Relaxed surfaces of TmPt4 (Imma)

Miller indices refer to the conventional cell with roughly a = 4.3 Å, b = 5.7 Å, c = 14.0 Å. A slab's termination, or an adsorbate's site, needn't be the most stable one. Unless it was free, the lattice is the bulk crystal's, which may come from another functional.

A (121) slab with CO added as an adsorbate (1 C, 1 O, 32 Pt and 8 Tm atoms), relaxed in RPBE with the first 21 atoms held:
42
Lattice="7.9041 0 0 -3.4483 9.3657 0 0 0 23.4321" pbc="T T F"
Tm 6.616 1.734 6.627
Pt -1.184 4.686 6.592
Pt 0.841 9.108 6.706
Pt 1.028 6.371 6.818
Pt -1.914 7.217 6.905
Pt 1.204 3.511 7.01
Pt 3.452 8.198 6.961
Pt 1.341 0.548 7.116
Tm 3.807 5.233 7.195
Pt 3.514 2.185 7.373
Pt 5.553 3.244 8.743
Pt -0.107 7.935 8.884
Pt 5.627 0.425 9.045
Tm -0.067 5.08 9.095
Pt 0.1 2.106 9.222
Pt 2.373 6.8 9.361
Tm -3.061 8.425 9.42
Pt 2.638 3.843 9.53
Pt 2.568 0.999 9.695
Pt 4.752 5.537 9.904
Pt 4.568 2.126 11.028
Pt -1.151 6.659 11.231
Pt -1.217 3.816 11.39
Tm 1.004 8.614 11.503
Pt 6.94 0.848 11.586
Pt 1.326 5.581 11.705
Tm 1.486 2.533 11.841
Pt 3.728 7.236 11.941
Pt 3.741 4.41 12.174
Pt -2.008 8.994 12.173
Pt 5.79 5.471 13.513
Tm 5.506 2.441 13.729
Pt 0.066 7.119 13.793
Pt 0.206 4.162 13.898
Pt 2.377 8.858 13.94
Pt 3.307 0.466 14.024
Pt 0.381 1.332 14.134
Pt 2.599 3.001 14.341
Tm 2.686 5.949 14.299
Pt -2.874 7.907 14.488
C 5.014 7.642 16.325
O 5.039 7.515 17.481

A (121) slab with CO added as an adsorbate (1 C, 1 O, 32 Pt and 8 Tm atoms), relaxed in RPBE with the first 21 atoms held:
42
Lattice="7.9041 0 0 -3.4483 9.3657 0 0 0 23.4321" pbc="T T F"
Tm 6.616 1.734 6.627
Pt -1.184 4.686 6.592
Pt 0.841 9.108 6.706
Pt 1.028 6.371 6.818
Pt -1.914 7.217 6.905
Pt 1.204 3.511 7.01
Pt 3.452 8.198 6.961
Pt 1.341 0.548 7.116
Tm 3.807 5.233 7.195
Pt 3.514 2.185 7.373
Pt 5.553 3.244 8.743
Pt -0.107 7.935 8.884
Pt 5.627 0.425 9.045
Tm -0.067 5.08 9.095
Pt 0.1 2.106 9.222
Pt 2.373 6.8 9.361
Tm -3.061 8.425 9.42
Pt 2.638 3.843 9.53
Pt 2.568 0.999 9.695
Pt 4.752 5.537 9.904
Pt 4.568 2.126 11.028
Pt -1.155 6.655 11.254
Pt -1.248 3.85 11.441
Tm 1.029 8.602 11.495
Pt 6.949 0.868 11.578
Pt 1.32 5.555 11.701
Tm 1.485 2.563 11.829
Pt 3.709 7.248 11.904
Pt -1.945 9.057 12.082
Pt 3.773 4.418 12.198
Tm 5.508 2.406 13.747
Pt 5.809 5.437 13.675
Pt 0.121 7.115 13.79
Pt 0.22 4.097 13.903
Pt 3.323 0.434 14.023
Pt 2.399 8.832 13.96
Pt 0.372 1.28 14.121
Pt 2.603 2.952 14.33
Tm 2.639 5.901 14.3
Pt -2.893 7.962 14.378
C 5.315 6.285 15.438
O 5.252 5.963 16.587

A (105) slab (32 Pt and 8 Tm atoms), relaxed in RPBE:
40
Lattice="5.7713 0 0 -2.8857 12.8663 0 0 0 22.518" pbc="T T F"
Pt -0.03 10.734 7.572
Pt 2.912 10.734 7.571
Pt 0.054 0.595 7.728
Pt 2.834 0.595 7.728
Tm 4.329 3.036 7.71
Pt 1.444 3.115 7.822
Pt 0.039 5.519 7.845
Pt 2.847 5.52 7.845
Tm 1.442 8.25 7.788
Pt -1.444 8.353 7.906
Tm 1.443 12.314 9.905
Pt -0.071 7.175 10.009
Pt 2.955 7.175 10.01
Pt -0.003 2.025 10.102
Pt 2.89 2.024 10.102
Pt -0.092 9.884 10.084
Pt 2.978 9.884 10.084
Pt -1.442 12.38 10.061
Pt 4.328 4.63 10.254
Tm 1.443 4.678 10.257
Pt -1.443 8.717 12.264
Tm 1.443 8.669 12.261
Pt -0.092 3.463 12.434
Pt 2.978 3.463 12.434
Pt -0.005 11.323 12.416
Pt 2.889 11.323 12.416
Pt 4.328 0.968 12.457
Pt -0.07 6.172 12.508
Pt 2.956 6.172 12.509
Tm 1.442 1.033 12.613
Pt 4.33 4.994 14.612
Tm 1.444 5.097 14.73
Pt 0.038 7.827 14.673
Pt 2.846 7.828 14.673
Pt 1.442 10.232 14.696
Tm -1.443 10.311 14.808
Pt 0.052 12.752 14.79
Pt 2.831 12.752 14.79
Pt -0.026 2.613 14.947
Pt 2.915 2.613 14.946

A (105) slab with O added as an adsorbate (1 O, 32 Pt and 8 Tm atoms), relaxed in RPBE with the first 20 atoms held:
41
Lattice="5.7713 0 0 -2.8857 12.8663 0 0 0 22.518" pbc="T T F"
Pt -0.03 10.734 6.322
Pt 2.912 10.734 6.321
Pt 0.054 0.595 6.478
Pt 2.834 0.595 6.478
Tm 4.329 3.036 6.46
Tm 1.442 8.25 6.538
Pt 1.444 3.115 6.572
Pt 0.039 5.519 6.595
Pt 2.847 5.52 6.595
Pt -1.444 8.353 6.656
Tm 1.443 12.314 8.655
Pt -0.071 7.175 8.759
Pt 2.955 7.175 8.76
Pt -0.092 9.884 8.834
Pt 2.978 9.884 8.834
Pt -1.442 12.38 8.811
Pt -0.003 2.025 8.852
Pt 2.89 2.024 8.852
Pt 4.328 4.63 9.004
Tm 1.443 4.678 9.007
Pt -1.442 8.726 11.006
Tm 1.444 8.668 10.995
Pt -0.093 3.469 11.187
Pt 2.984 3.47 11.186
Pt -0.068 6.183 11.241
Pt 2.957 6.182 11.241
Pt -0.011 11.322 11.175
Pt 2.896 11.321 11.175
Pt 4.328 0.964 11.301
Tm 1.443 1.056 11.31
Pt 4.331 5.095 13.38
Pt 0.03 7.808 13.428
Pt 2.85 7.807 13.428
Pt 1.439 10.191 13.4
Tm 1.444 5.149 13.485
Pt 0.113 12.828 13.536
Pt 2.769 12.83 13.535
Pt -0.036 2.712 13.712
Pt 2.923 2.711 13.71
Tm -1.447 10.295 13.665
O -1.445 12.183 14.733

A (105) slab with O added as an adsorbate (1 O, 32 Pt and 8 Tm atoms), relaxed in RPBE with the first 20 atoms held:
41
Lattice="5.7713 0 0 -2.8857 12.8663 0 0 0 22.518" pbc="T T F"
Pt -0.03 10.734 6.322
Pt 2.912 10.734 6.321
Pt 0.054 0.595 6.478
Pt 2.834 0.595 6.478
Tm 4.329 3.036 6.46
Tm 1.442 8.25 6.538
Pt 1.444 3.115 6.572
Pt 0.039 5.519 6.595
Pt 2.847 5.52 6.595
Pt -1.444 8.353 6.656
Tm 1.443 12.314 8.655
Pt -0.071 7.175 8.759
Pt 2.955 7.175 8.76
Pt -0.092 9.884 8.834
Pt 2.978 9.884 8.834
Pt -1.442 12.38 8.811
Pt -0.003 2.025 8.852
Pt 2.89 2.024 8.852
Pt 4.328 4.63 9.004
Tm 1.443 4.678 9.007
Pt -1.438 8.74 11.019
Tm 1.447 8.664 10.991
Pt 4.274 1.002 11.169
Pt 2.967 3.464 11.244
Pt -0.017 6.174 11.2
Pt 2.995 6.174 11.229
Pt -0.034 11.327 11.177
Pt 2.856 11.314 11.165
Tm 1.392 1.03 11.268
Pt -0.09 3.465 11.331
Pt 4.491 5.278 13.396
Pt 0.009 7.812 13.416
Pt 2.831 7.829 13.422
Pt 1.381 10.215 13.41
Tm 1.589 4.999 13.476
Pt -0.124 12.828 13.522
Pt 2.597 12.806 13.452
Tm -1.502 10.301 13.557
Pt 4.212 2.562 13.753
Pt 1.089 2.089 13.945
O 2.507 3.404 14.626

A (105) slab with CO added as an adsorbate (1 C, 1 O, 32 Pt and 8 Tm atoms), relaxed in RPBE with the first 20 atoms held:
42
Lattice="5.7713 0 0 -2.8857 12.8663 0 0 0 22.518" pbc="T T F"
Pt -0.03 10.734 6.322
Pt 2.912 10.734 6.321
Pt 0.054 0.595 6.478
Pt 2.834 0.595 6.478
Tm 4.329 3.036 6.46
Tm 1.442 8.25 6.538
Pt 1.444 3.115 6.572
Pt 0.039 5.519 6.595
Pt 2.847 5.52 6.595
Pt -1.444 8.353 6.656
Tm 1.443 12.314 8.655
Pt -0.071 7.175 8.759
Pt 2.955 7.175 8.76
Pt -0.092 9.884 8.834
Pt 2.978 9.884 8.834
Pt -1.442 12.38 8.811
Pt -0.003 2.025 8.852
Pt 2.89 2.024 8.852
Pt 4.328 4.63 9.004
Tm 1.443 4.678 9.007
Pt -1.443 8.71 10.996
Tm 1.443 8.676 11.017
Pt -0.089 3.455 11.177
Pt 2.98 3.454 11.176
Pt -0.068 6.175 11.239
Pt 2.954 6.174 11.238
Pt -0.002 11.333 11.181
Pt 2.889 11.333 11.181
Pt 4.329 0.957 11.31
Tm 1.443 1.035 11.356
Pt 4.33 5.049 13.351
Pt 0.041 7.786 13.428
Pt 2.844 7.787 13.428
Tm 1.444 5.106 13.474
Tm -1.444 10.218 13.504
Pt 1.442 10.198 13.468
Pt -0.039 2.665 13.694
Pt 2.93 2.663 13.691
Pt 0.05 12.765 13.654
Pt 2.839 12.768 13.653
C -1.44 12.687 15.029
O -1.443 12.682 16.221

A (105) slab with CO added as an adsorbate (1 C, 1 O, 32 Pt and 8 Tm atoms), relaxed in RPBE with the first 20 atoms held:
42
Lattice="5.7713 0 0 -2.8857 12.8663 0 0 0 22.518" pbc="T T F"
Pt -0.03 10.734 6.322
Pt 2.912 10.734 6.321
Pt 0.054 0.595 6.478
Pt 2.834 0.595 6.478
Tm 4.329 3.036 6.46
Tm 1.442 8.25 6.538
Pt 1.444 3.115 6.572
Pt 0.039 5.519 6.595
Pt 2.847 5.52 6.595
Pt -1.444 8.353 6.656
Tm 1.443 12.314 8.655
Pt -0.071 7.175 8.759
Pt 2.955 7.175 8.76
Pt -0.092 9.884 8.834
Pt 2.978 9.884 8.834
Pt -1.442 12.38 8.811
Pt -0.003 2.025 8.852
Pt 2.89 2.024 8.852
Pt 4.328 4.63 9.004
Tm 1.443 4.678 9.007
Pt -1.454 8.702 10.999
Tm 1.435 8.653 10.998
Pt 4.294 0.961 11.246
Pt -0.117 3.445 11.179
Pt 2.941 6.143 11.228
Pt -0.089 6.153 11.228
Pt -0.018 11.306 11.165
Pt 2.87 11.313 11.162
Tm 1.414 1.015 11.348
Pt 2.95 3.423 11.285
Pt 4.329 5.007 13.342
Tm 1.421 5.101 13.435
Pt 0.018 7.789 13.404
Pt 2.836 7.783 13.407
Pt 1.426 10.188 13.433
Pt 0.021 12.688 13.523
Pt 2.831 12.718 13.537
Tm -1.466 10.267 13.553
Pt -0.002 2.588 13.685
Pt 2.925 2.59 13.852
C 2.875 2.253 15.683
O 2.822 2.108 16.832

A (121) slab with Pt20 beyond the crystal's formula (44 Pt and 6 Tm atoms), relaxed in r2SCAN:
50
Lattice="7.8125 0 0 -3.4585 9.2126 0 0 0 25.6132" pbc="T T F"
Pt 4.634 0.387 7.945
Pt 6.111 4.012 8.043
Pt 7.013 1.454 8.137
Pt 1.098 6.138 8.101
Pt 3.277 7.952 8.237
Pt 1.721 0.619 8.309
Pt 0.995 3.415 8.297
Pt 3.608 5.271 8.28
Pt -2.004 6.734 8.427
Pt 3.57 2.669 8.483
Pt -0.068 8.036 9.656
Tm -0.258 5.128 10.278
Pt 5.61 0.455 10.405
Pt 5.428 3.129 10.363
Pt 2.219 6.804 10.51
Tm -2.949 8.482 10.508
Pt 0.137 2.212 10.685
Pt 2.433 3.962 10.709
Pt 2.656 1.154 10.763
Pt 4.635 5.645 10.78
Pt 4.481 1.948 12.474
Tm 0.847 8.29 12.504
Pt -1.348 6.386 12.558
Pt 6.895 0.82 12.807
Pt -1.105 3.638 12.757
Pt 1.26 5.427 12.807
Pt 3.625 7.215 12.856
Tm 1.672 2.563 13.109
Pt 3.867 4.467 13.055
Pt -1.962 8.905 13.139
Pt 3.321 0.487 14.85
Pt 5.696 5.208 14.834
Pt 0.086 6.891 14.905
Pt 2.382 8.641 14.928
Tm 5.468 2.371 15.105
Pt 0.3 4.05 15.104
Pt 0.368 1.186 15.208
Tm 2.777 5.725 15.336
Pt 4.903 7.725 15.25
Pt 2.587 2.817 15.957
Pt -1.051 8.184 17.131
Pt 4.523 4.12 17.186
Pt 4.256 1.022 17.305
Pt -1.089 5.583 17.333
Pt 1.524 7.439 17.317
Pt -0.758 2.901 17.376
Pt 6.777 0.187 17.476
Pt 1.421 4.715 17.512
Pt 4.221 6.841 17.57
Pt 1.344 1.254 17.668

A (121) slab with Pt30 beyond the crystal's formula (86 Pt and 14 Tm atoms), relaxed in r2SCAN:
100
Lattice="9.8404 0 0 -4.3489 14.6283 0 0 0 25.6132" pbc="T T F"
Pt 1.559 2.491 7.828
Pt 0.31 14.02 7.811
Pt 8.029 4.653 7.981
Pt 7.321 7.404 7.964
Pt 3.907 10.598 8.01
Pt 4.635 8.016 8.07
Pt 1.227 11.422 8.064
Pt 2.92 13.72 8.11
Pt -2.335 14.576 8.05
Pt 5.47 5.466 8.207
Pt 6.518 10.09 8.22
Pt 9.272 0.841 8.27
Tm 6.373 1.88 8.329
Pt 2.766 5.994 8.326
Pt 1.987 8.724 8.252
Pt -0.663 9.442 8.329
Pt -1.524 12.032 8.262
Pt 5.549 12.756 8.272
Pt 0.074 6.81 8.353
Pt 3.871 3.418 8.459
Pt 0.509 4.413 9.375
Pt 3.785 1.06 9.755
Pt 3.117 11.947 10.08
Pt 8.282 2.766 10.228
Pt 1.126 1.754 10.302
Tm 7.656 5.744 10.302
Pt 6.491 8.442 10.265
Tm 0.461 12.999 10.277
Pt 3.882 9.244 10.435
Pt 5.592 3.681 10.601
Pt 4.716 6.469 10.604
Tm 1.785 7.142 10.618
Pt 1.199 10.119 10.606
Pt 2.834 4.495 10.691
Pt 5.694 11.741 10.75
Pt -2.29 13.706 10.681
Tm 4.52 14.372 10.718
Pt -0.754 8.336 10.783
Pt -1.533 10.961 10.789
Pt 6.195 1.057 10.988
Pt 3.092 2.278 12.086
Tm 0.434 3.548 12.396
Pt 5.756 9.744 12.413
Pt 2.19 13.448 12.409
Pt -0.615 6.314 12.528
Pt 6.584 7.075 12.649
Pt 7.407 4.222 12.725
Tm 3.149 10.824 12.652
Pt -0.484 14.316 12.709
Pt 1.09 0.571 12.807
Pt 3.836 7.885 12.807
Pt 8.156 1.453 12.904
Pt 0.265 11.547 12.888
Tm 4.524 4.945 12.961
Pt 1.089 8.695 12.964
Pt -1.553 9.455 13.086
Pt 5.482 2.321 13.204
Pt 1.917 6.026 13.2
Tm -2.602 12.221 13.218
Pt 4.58 13.492 13.527
Pt 5.827 0.084 14.625
Pt -0.634 4.808 14.824
Pt -1.414 7.433 14.83
Tm 3.153 1.398 14.895
Pt 0.122 2.063 14.933
Pt 1.978 4.029 14.863
Pt 4.839 11.275 14.922
Pt 6.474 5.651 15.007
Tm 5.887 8.627 14.995
Pt 2.956 9.3 15.009
Pt 2.08 12.089 15.012
Pt 3.791 6.526 15.178
Tm 7.211 2.771 15.337
Pt 1.182 7.328 15.349
Tm 0.017 10.026 15.311
Pt -3.294 14.015 15.311
Pt -0.61 13.004 15.385
Pt 4.555 3.823 15.533
Pt 8.237 0.082 15.858
Pt -2.677 11.357 16.238
Pt 3.801 12.352 17.154
Pt 2.75 0.301 17.343
Pt 2.124 3.013 17.342
Pt -1.505 6.328 17.284
Pt -2.242 8.959 17.261
Pt 4.907 9.775 17.287
Tm 1.299 13.889 17.284
Pt -0.644 3.738 17.351
Pt 1.155 5.68 17.393
Pt 5.686 7.046 17.362
Pt 2.202 10.303 17.407
Pt 4.752 2.05 17.504
Pt 6.445 4.348 17.549
Pt 3.038 7.753 17.544
Pt 0.167 1.194 17.563
Pt 3.766 5.172 17.603
Pt 0.351 8.365 17.65
Pt -0.357 11.116 17.632
Pt 7.362 1.749 17.802
Pt -3.727 13.279 17.785

A (121) slab with Pt20 beyond the crystal's formula (84 Pt and 16 Tm atoms), relaxed in r2SCAN:
100
Lattice="9.8404 0 0 -4.3489 14.6283 0 0 0 25.6132" pbc="T T F"
Pt 1.062 3.003 7.916
Pt 7.474 7.019 7.921
Tm 4.778 7.991 7.922
Pt 0.235 14.243 7.858
Pt 8.202 4.112 7.994
Pt 3.84 10.88 7.986
Pt 1.937 0.373 8.073
Pt 1.135 11.537 8.079
Pt 9.072 1.143 8.206
Pt 5.592 5.112 8.219
Pt 2.829 13.863 8.171
Pt 2.024 8.874 8.296
Pt -1.578 12.337 8.273
Pt 5.48 13.115 8.347
Tm 6.237 2.02 8.386
Pt 2.767 6.023 8.401
Pt -0.855 9.59 8.42
Pt 0.182 7.033 8.507
Pt 6.398 10.538 8.531
Pt 3.563 3.384 8.564
Pt 0.338 4.69 9.818
Pt 3.729 1.131 9.981
Pt 6.546 8.429 10.087
Pt 3.001 12.02 10.123
Tm 7.53 5.628 10.245
Pt 1.112 1.889 10.341
Pt 3.931 9.3 10.296
Tm 0.366 13.03 10.277
Pt 8.216 2.75 10.458
Pt 4.694 6.5 10.49
Pt 1.118 10.157 10.612
Pt -2.395 13.77 10.611
Tm 4.478 14.508 10.649
Pt 5.423 3.642 10.679
Tm 1.859 7.276 10.721
Pt 2.772 4.576 10.839
Pt -1.657 10.942 10.772
Pt -0.788 8.34 10.911
Pt 5.544 11.874 10.853
Pt 6.157 1.025 11.055
Pt 3.02 2.377 12.275
Pt 5.777 9.708 12.305
Pt -0.591 6.21 12.435
Pt 2.193 13.395 12.403
Tm 0.372 3.482 12.514
Pt 6.617 7.066 12.555
Tm 3.13 10.722 12.62
Pt -0.459 14.389 12.63
Pt 1.09 0.571 12.807
Pt 7.394 4.222 12.762
Pt 3.836 7.885 12.807
Pt 0.278 11.548 12.851
Pt 8.132 1.381 12.983
Tm 4.543 5.048 12.993
Pt 1.055 8.703 13.059
Tm -2.54 12.287 13.099
Pt 5.48 2.374 13.21
Pt -1.576 9.56 13.178
Pt 1.896 6.062 13.308
Pt 4.653 13.393 13.338
Pt 5.864 0.116 14.558
Pt -1.38 7.429 14.702
Pt 2.128 3.895 14.76
Pt -0.511 4.827 14.841
Pt 4.901 11.194 14.774
Tm 5.813 8.494 14.892
Pt 2.249 12.128 14.934
Tm 3.194 1.262 14.965
Pt 0.227 2 15.002
Pt 6.554 5.613 15.001
Pt 2.979 9.27 15.124
Pt -0.544 13.019 15.155
Tm 7.306 2.74 15.336
Pt 3.741 6.47 15.317
Pt -3.28 13.88 15.272
Tm 0.142 10.141 15.368
Pt 4.671 3.75 15.49
Pt 1.127 7.34 15.527
Pt 8.292 0.011 15.633
Pt -2.506 11.08 15.796
Pt 4.11 12.386 17.049
Pt 1.275 5.231 17.082
Pt -2.35 8.737 17.106
Pt -1.312 6.18 17.193
Pt 4.905 9.746 17.212
Tm 1.436 13.75 17.227
Pt 2.192 2.655 17.266
Pt -0.59 3.432 17.341
Pt 5.648 6.896 17.317
Pt 4.844 1.907 17.442
Pt 2.08 10.658 17.395
Pt -1.399 14.626 17.407
Pt 0.244 0.768 17.54
Pt 6.538 4.233 17.534
Pt 3.833 4.89 17.628
Pt -0.53 11.658 17.619
Tm 2.894 7.779 17.692
Pt 0.198 8.751 17.693
Pt -3.23 12.766 17.697
Pt 7.438 1.526 17.755

A (121) slab with Pt10 beyond the crystal's formula (42 Pt and 8 Tm atoms), relaxed in r2SCAN:
50
Lattice="7.8125 0 0 -3.4585 9.2126 0 0 0 25.6132" pbc="T T F"
Pt -1.28 4.428 7.856
Pt 1.022 9.029 7.932
Pt 6.585 1.655 8.049
Pt 0.954 6.238 8.012
Pt -1.942 6.967 8.216
Pt 3.426 8.037 8.223
Pt 1.105 3.315 8.293
Pt 1.257 0.52 8.396
Tm 3.688 5.094 8.41
Pt 3.478 2.136 8.572
Pt 5.453 3.129 10.037
Pt -0.104 7.874 9.973
Tm -0.135 5.027 10.239
Pt 5.647 0.384 10.352
Pt 2.337 6.688 10.499
Pt 0.094 2.111 10.587
Pt 2.488 3.79 10.717
Tm -3.012 8.278 10.654
Pt 2.542 0.999 10.866
Pt 4.664 5.408 11.08
Pt 4.517 1.983 12.302
Pt -1.141 6.575 12.358
Pt -1.155 3.748 12.578
Tm 1.035 8.355 12.559
Pt 6.895 0.82 12.807
Pt 1.26 5.427 12.807
Pt 3.674 7.105 13.035
Tm 1.484 2.499 13.054
Pt 3.66 4.278 13.255
Pt -1.998 8.87 13.312
Pt 5.668 5.446 14.534
Pt 3.436 0.641 14.747
Pt 0.031 7.063 14.897
Tm 5.531 2.575 14.96
Pt 2.425 8.742 15.026
Pt 0.182 4.166 15.114
Pt 0.331 1.257 15.261
Tm 2.654 5.826 15.374
Pt 2.623 2.979 15.64
Pt 4.879 7.724 15.576
Pt -0.959 8.718 17.041
Pt 4.721 1.121 17.218
Tm -1.169 5.76 17.203
Pt 1.414 7.538 17.32
Pt -0.906 2.816 17.391
Pt 4.461 3.887 17.398
Pt 1.565 4.615 17.602
Pt 3.746 9.198 17.565
Pt 1.497 1.824 17.682
Pt 3.799 6.425 17.757

A (121) slab with Pt10 beyond the crystal's formula (82 Pt and 18 Tm atoms), relaxed in r2SCAN:
100
Lattice="9.8404 0 0 -4.3489 14.6283 0 0 0 25.6132" pbc="T T F"
Pt 0.413 14.122 7.8
Tm 2.112 0.657 7.908
Pt 1.004 3.533 7.927
Pt 7.311 6.944 7.855
Pt 3.752 10.423 7.935
Pt 8.208 4.264 8.031
Pt 1.173 11.448 8
Pt 4.682 7.808 8.054
Pt 9.135 1.42 8.217
Pt 0.071 6.627 8.179
Pt 1.939 8.547 8.208
Pt -1.527 12.342 8.237
Pt 3.008 14.076 8.239
Pt 5.443 5.106 8.279
Tm 6.211 2.066 8.406
Pt 2.714 5.879 8.362
Tm -0.891 9.359 8.401
Pt 5.6 13.303 8.366
Pt 3.527 3.31 8.614
Pt 6.26 10.656 8.594
Pt 3.052 11.972 9.948
Pt 6.476 8.427 10.022
Pt 3.806 1.134 10.08
Pt 0.249 4.705 10.086
Tm 0.399 12.969 10.235
Pt 1.177 1.985 10.265
Tm 7.437 5.687 10.265
Pt 3.856 9.202 10.347
Pt 8.17 2.818 10.525
Pt 1.085 10.072 10.484
Pt -2.414 13.834 10.481
Pt 4.662 6.475 10.592
Tm 1.714 7.225 10.646
Tm 4.531 14.595 10.642
Pt 5.383 3.62 10.725
Pt -1.692 10.958 10.71
Pt 2.756 4.593 10.913
Pt 5.528 11.916 10.869
Pt 6.233 1.027 11.059
Pt -0.945 8.342 11.073
Pt 3.004 2.399 12.339
Pt 5.766 9.701 12.294
Pt -0.553 6.063 12.38
Pt 2.205 13.4 12.356
Tm 3.104 10.728 12.545
Tm 0.35 3.38 12.595
Pt 6.657 7.089 12.601
Pt -0.446 14.397 12.555
Pt 1.09 0.571 12.807
Pt 7.375 4.227 12.831
Pt 3.836 7.885 12.807
Pt 0.297 11.542 12.782
Pt 1.015 8.68 13.013
Tm -2.518 12.39 13.019
Pt 8.119 1.372 13.059
Tm 4.568 5.041 13.068
Pt -1.615 9.707 13.233
Pt 5.468 2.369 13.257
Pt 1.907 6.069 13.32
Pt 4.669 13.37 13.274
Pt -1.223 7.427 14.541
Pt 5.788 0.114 14.554
Pt 2.144 3.854 14.744
Pt 4.917 11.176 14.7
Pt -0.476 4.812 14.903
Pt 2.29 12.15 14.888
Tm 3.141 1.175 14.971
Tm 5.959 8.544 14.968
Pt 3.011 9.295 15.021
Pt 0.246 1.935 15.133
Pt 6.587 5.698 15.13
Pt -0.497 12.952 15.088
Pt 3.817 6.568 15.267
Tm 0.236 10.082 15.348
Pt -3.345 13.784 15.348
Tm 7.274 2.801 15.379
Pt 8.216 0.008 15.534
Pt -2.417 11.064 15.527
Pt 1.197 7.343 15.591
Pt 4.62 3.798 15.665
Pt 1.413 5.113 17.02
Pt 4.146 12.46 16.999
Pt 2.073 2.466 17.247
Tm -1.277 6.41 17.212
Tm 1.461 13.704 17.207
Pt 4.958 9.891 17.251
Pt 2.23 10.663 17.334
Pt 4.665 1.694 17.374
Pt -0.641 3.428 17.377
Pt 5.733 7.223 17.405
Pt -2.239 9.142 17.434
Pt -1.462 14.35 17.397
Pt 6.5 4.322 17.613
Pt 2.991 7.962 17.559
Pt -0.535 11.505 17.582
Tm 0.069 0.484 17.705
Pt 3.921 5.347 17.679
Pt -3.172 12.237 17.686
Pt 7.259 1.648 17.813
Pt 0.362 8.826 17.758

A (121) slab (40 Pt and 10 Tm atoms), relaxed in r2SCAN:
50
Lattice="7.8125 0 0 -3.4585 9.2126 0 0 0 25.6132" pbc="T T F"
Pt -1.212 4.57 7.81
Tm 6.514 1.704 7.917
Pt 0.809 8.949 7.911
Pt 0.99 6.232 8.027
Pt 1.144 3.406 8.23
Pt -1.998 7.034 8.218
Pt 3.349 8.034 8.213
Pt 1.302 0.506 8.369
Tm 3.706 5.073 8.4
Pt 3.456 2.125 8.616
Pt 5.422 3.136 10.068
Pt -0.145 7.798 10.053
Pt 5.567 0.385 10.272
Tm -0.111 4.967 10.256
Pt 0.083 2.06 10.479
Pt 2.316 6.658 10.51
Tm -3.074 8.312 10.644
Pt 2.538 3.756 10.722
Pt 2.535 0.965 10.913
Pt 4.675 5.456 11.057
Pt 4.511 1.976 12.328
Pt -1.14 6.556 12.369
Pt -1.166 3.728 12.57
Tm 1.064 8.349 12.58
Pt 6.895 0.82 12.807
Pt 1.26 5.427 12.807
Tm 1.456 2.504 13.033
Pt 3.685 7.126 13.043
Pt 3.659 4.297 13.244
Pt -1.992 8.877 13.285
Pt 5.657 5.398 14.557
Pt 3.442 0.676 14.7
Pt -0.019 7.098 14.892
Tm 5.593 2.541 14.969
Pt 0.203 4.195 15.103
Pt 2.436 8.794 15.134
Pt 0.411 1.255 15.341
Tm 2.63 5.887 15.358
Pt 4.91 7.717 15.545
Pt 2.664 3.055 15.56
Pt -0.937 8.729 16.997
Pt 4.675 1.134 17.244
Tm -1.187 5.78 17.213
Pt -0.83 2.82 17.401
Pt 4.517 3.819 17.395
Pt 1.375 7.447 17.383
Pt 1.529 4.621 17.586
Pt 1.711 1.905 17.703
Tm 3.818 9.15 17.696
Pt 3.731 6.283 17.803

A (121) slab with Pt2 beyond the crystal's formula (82 Pt and 20 Tm atoms), relaxed in r2SCAN:
102
Lattice="9.8404 0 0 -4.3489 14.6283 0 0 0 28.4588" pbc="T T F"
Pt 4.116 11.263 8.006
Pt 4.793 8.895 8.812
Pt 2.024 1.71 9.245
Tm -0.638 2.822 9.332
Pt 8.163 5.632 9.332
Pt 0.99 12.902 9.338
Pt 5.558 6.427 9.411
Tm 2.081 10.116 9.385
Pt -2.514 8.791 9.498
Pt -1.619 13.648 9.476
Pt 6.4 3.589 9.646
Pt 2.863 7.247 9.616
Pt -0.77 10.84 9.597
Pt 4.6 1.645 9.665
Pt -4.256 14.571 9.668
Pt 7.159 0.857 9.812
Tm 3.502 4.282 9.817
Pt 0.048 8.107 9.776
Tm 6.209 11.459 9.828
Pt 3.554 12.876 9.989
Pt 0.834 5.559 10.058
Pt 1.078 3.342 11.47
Pt 7.397 6.909 11.472
Tm 4.769 8.052 11.54
Pt 0.27 14.241 11.461
Pt 3.76 10.788 11.615
Tm 1.974 0.569 11.699
Pt 8.286 4.18 11.691
Pt 1.134 11.518 11.733
Pt 9.029 1.415 11.901
Pt 5.446 5.06 11.912
Pt 1.952 8.756 11.903
Tm -0.992 9.499 12.015
Pt -1.662 12.336 11.966
Tm 6.149 2.182 12.089
Pt 2.706 5.888 12.122
Pt 5.39 13.171 12.161
Pt 0.071 6.847 12.317
Pt 2.785 14.116 12.287
Pt 3.502 3.265 12.474
Pt 6.207 10.589 12.528
Pt 0.304 4.634 13.719
Pt 6.576 8.289 13.742
Pt 3.8 1.011 13.803
Pt 2.981 12.009 13.857
Pt 1.168 2.022 13.992
Tm 7.484 5.612 14.005
Pt 3.921 9.348 13.985
Tm 0.331 12.964 14.011
Pt 8.203 2.818 14.229
Pt 4.666 6.484 14.176
Pt 1.108 10.133 14.229
Pt -2.45 13.781 14.283
Tm 1.884 7.301 14.448
Tm 8.922 0.025 14.453
Pt 5.397 3.615 14.467
Pt -1.706 10.917 14.474
Pt -0.766 8.256 14.601
Pt 6.26 1.003 14.739
Pt 2.765 4.626 14.656
Pt 5.48 11.976 14.716
Pt 5.85 9.677 15.931
Pt 3.063 2.372 15.985
Pt 2.145 13.418 16.142
Pt -0.569 6.149 16.172
Pt 6.666 7.095 16.298
Pt -0.49 14.377 16.337
Tm 0.415 3.455 16.37
Tm 3.208 10.766 16.443
Pt 1.119 0.577 16.547
Pt 3.878 7.93 16.493
Pt 7.376 4.222 16.558
Pt 0.263 11.51 16.556
Pt 1.082 8.747 16.726
Pt 8.119 1.457 16.768
Tm 4.591 5.068 16.759
Pt -1.544 9.477 16.844
Tm -2.553 12.213 16.919
Pt 5.487 2.295 16.989
Pt 1.945 6.025 16.998
Pt 4.659 13.356 16.987
Pt 5.73 0.078 18.401
Pt -1.338 7.389 18.47
Tm 3.062 1.355 18.642
Pt -0.594 4.78 18.647
Tm 5.847 8.806 18.631
Pt 2.168 12.158 18.683
Pt 0.165 2.048 18.813
Pt 1.965 3.992 18.794
Pt 6.471 5.695 18.791
Pt -0.647 13.019 18.843
Pt 2.985 9.425 18.862
Pt 3.835 6.618 18.983
Pt 4.73 11.474 18.961
Pt -3.342 13.839 19.047
Pt 8.242 0.005 19.127
Tm 7.203 2.815 19.127
Pt 1.226 7.363 19.121
Tm 0.135 10.15 19.074
Pt 4.54 3.927 19.214
Pt -2.578 11.371 19.647
Pt -1.9 9.002 20.452
